Relaxed point defects in KYMg17 (R3m)

Each is one defect in a periodic cell, named by the atoms that it adds and removes. Nearby atoms may have rearranged, and its site needn't be the most stable one. Unless it was free, the lattice is the bulk crystal's, which may come from another functional.

One K vacancy (K2Mg51Y3), relaxed in r2SCAN:
56
Lattice="-5.1956 -8.999 0 -5.1956 8.999 0 0 0 -15.3275" pbc="T T T"
Y -5.195 -2.999 -15.1
Mg -5.195 -8.999 -14.777
Mg -5.195 3 -13.772
Mg -5.195 -5.986 -13.078
Mg -7.781 -1.506 -13.078
Mg -2.608 -1.506 -13.078
Mg -7.748 -4.473 -12.93
Mg -2.642 -4.473 -12.93
Mg -5.195 -0.051 -12.93
Mg -7.91 1.432 -12.686
Mg -2.48 1.432 -12.686
Mg -5.195 6.135 -12.686
Mg -5.195 -2.999 -11.799
Mg -6.729 -5.741 -10.305
Mg -3.66 -5.741 -10.305
Mg -8.336 -2.958 -10.305
Mg -2.053 -2.958 -10.305
Mg -6.802 -0.3 -10.305
Mg -3.588 -0.3 -10.305
Y -5.195 -8.999 -10.183
K -5.195 3 -10.152
Mg -5.195 -2.999 -8.818
Mg -7.823 1.483 -7.868
Mg -2.567 1.483 -7.868
Mg -5.195 6.034 -7.868
Mg -5.195 -6.083 -7.731
Mg -7.865 -1.457 -7.731
Mg -2.524 -1.457 -7.731
Mg -5.195 0.071 -7.537
Mg -7.731 4.464 -7.537
Mg -2.658 4.464 -7.537
Mg -5.195 -8.999 -6.297
Y -5.195 3 -5.44
K -5.195 -2.999 -5.301
Mg -7.215 0.043 -5.125
Mg -3.174 0.043 -5.125
Mg -8.765 2.729 -5.125
Mg -1.624 2.729 -5.125
Mg -6.745 6.228 -5.125
Mg -3.644 6.228 -5.125
Mg -5.195 0.527 -2.905
Mg -7.337 4.237 -2.905
Mg -3.053 4.237 -2.905
Mg -8.703 0.974 -2.563
Mg -1.686 0.974 -2.563
Mg -5.195 7.051 -2.563
Mg -5.195 -5.188 -2.462
Mg -7.09 -1.905 -2.462
Mg -3.299 -1.905 -2.462
Mg -5.195 3 -1.343
Mg -6.833 0.21 -0.171
Mg -3.556 0.21 -0.171
Mg -8.43 2.976 -0.171
Mg -1.959 2.976 -0.171
Mg -6.792 5.814 -0.171
Mg -3.597 5.814 -0.171

One Y vacancy (K3Mg51Y2), relaxed in r2SCAN:
56
Lattice="-5.1956 -8.999 0 -5.1956 8.999 0 0 0 -15.3275" pbc="T T T"
K 0 0 -15.253
Mg -5.196 3 -13.914
Mg -5.196 -5.849 -13.097
Mg -7.663 -1.575 -13.097
Mg -2.728 -1.575 -13.097
Mg -7.786 -4.495 -12.82
Mg -2.605 -4.495 -12.82
Mg -5.196 -0.008 -12.82
Mg -7.825 1.481 -12.627
Mg -2.566 1.481 -12.627
Mg -5.196 6.036 -12.627
Mg -5.196 -3 -11.806
Mg -6.725 -5.715 -10.255
Mg -3.666 -5.715 -10.255
Mg -8.312 -2.966 -10.255
Mg -2.079 -2.966 -10.255
Mg -6.783 -0.317 -10.255
Mg -3.608 -0.317 -10.255
K -5.196 3 -10.16
Mg -5.196 -3 -8.778
Mg -7.787 1.504 -7.86
Mg -2.605 1.504 -7.86
Mg -5.196 5.992 -7.86
Mg -5.196 -5.954 -7.678
Mg -7.754 -1.522 -7.678
Mg -2.637 -1.522 -7.678
Mg -5.196 0.097 -7.461
Mg -7.709 4.451 -7.461
Mg -2.682 4.451 -7.461
Mg 0 0 -6.728
Mg -7.285 0.032 -5.151
Mg -3.106 0.032 -5.151
Mg -8.811 2.674 -5.151
Mg -1.58 2.674 -5.151
Mg -6.721 6.293 -5.151
Mg -3.67 6.293 -5.151
Y -5.196 3 -5.056
K -5.196 -3 -5.018
Mg 0 0 -3.662
Mg -5.196 0.051 -2.819
Mg -7.749 4.474 -2.819
Mg -2.642 4.474 -2.819
Mg -7.761 1.519 -2.629
Mg -2.63 1.519 -2.629
Mg -5.196 5.962 -2.629
Mg -5.196 -5.906 -2.376
Mg -7.712 -1.547 -2.376
Mg -2.679 -1.547 -2.376
Mg -5.196 3 -1.612
Mg -6.712 0.294 -0.059
Mg -3.679 0.294 -0.059
Mg -8.297 3.039 -0.059
Mg -2.094 3.039 -0.059
Mg -6.78 5.666 -0.059
Mg -3.611 5.666 -0.059
Y -5.196 -3 0.002

One Mg vacancy (K3Mg50Y3), relaxed in r2SCAN:
56
Lattice="-5.1956 -8.999 0 -5.1956 8.999 0 0 0 -15.3275" pbc="T T T"
K -0.012 0.007 -15.262
Mg -5.155 2.976 -13.886
Mg -5.183 -5.956 -13.059
Mg -2.629 -1.532 -13.059
Mg -7.653 -4.273 -12.889
Mg -5.321 -0.235 -12.889
Mg -7.737 4.467 -12.838
Mg -7.938 1.297 -12.614
Mg -2.56 1.478 -12.589
Mg -5.092 6.225 -12.614
Mg -5.075 -3.069 -11.8
Mg -3.655 -5.735 -10.286
Mg -6.718 -5.646 -10.305
Mg -2.057 -2.966 -10.286
Mg -8.337 -2.927 -10.275
Mg -3.665 -0.358 -10.305
Mg -6.829 -0.315 -10.275
K -5.19 2.997 -10.187
Y -0.086 0.049 -10.112
Mg -5.221 -2.985 -8.786
Mg -2.574 1.486 -7.958
Mg -7.848 1.486 -7.914
Mg -5.21 6.054 -7.914
Mg -5.207 -6.03 -7.754
Mg -2.577 -1.474 -7.754
Mg -7.849 -1.467 -7.737
Mg -5.207 0.093 -7.484
Mg -7.723 4.459 -7.489
Mg -2.685 4.463 -7.484
Mg -0.022 0.013 -6.69
Mg -7.289 0.042 -5.169
Mg -3.101 0.035 -5.169
Mg -8.805 2.689 -5.156
Mg -1.581 2.668 -5.169
Mg -6.731 6.281 -5.156
Mg -3.681 6.291 -5.169
K -5.194 -3.001 -5.052
Y -5.196 3 -5.069
Mg -0.003 0.002 -3.664
Mg -5.179 0.052 -2.841
Mg -7.754 4.477 -2.785
Mg -2.635 4.459 -2.841
Mg -7.747 1.512 -2.628
Mg -2.615 1.51 -2.619
Mg -5.183 5.953 -2.628
Mg -7.705 -1.551 -2.441
Mg -5.186 -5.918 -2.343
Mg -2.664 -1.549 -2.343
Mg -5.18 2.991 -1.595
Mg -6.759 0.155 -0.084
Mg -3.514 5.776 -0.084
Y -5.072 -3.071 -0.012
Mg -3.712 0.297 -0.036
Mg -8.23 2.976 -0.028
Mg -2.114 3.066 -0.036
Mg -6.692 5.639 -0.028
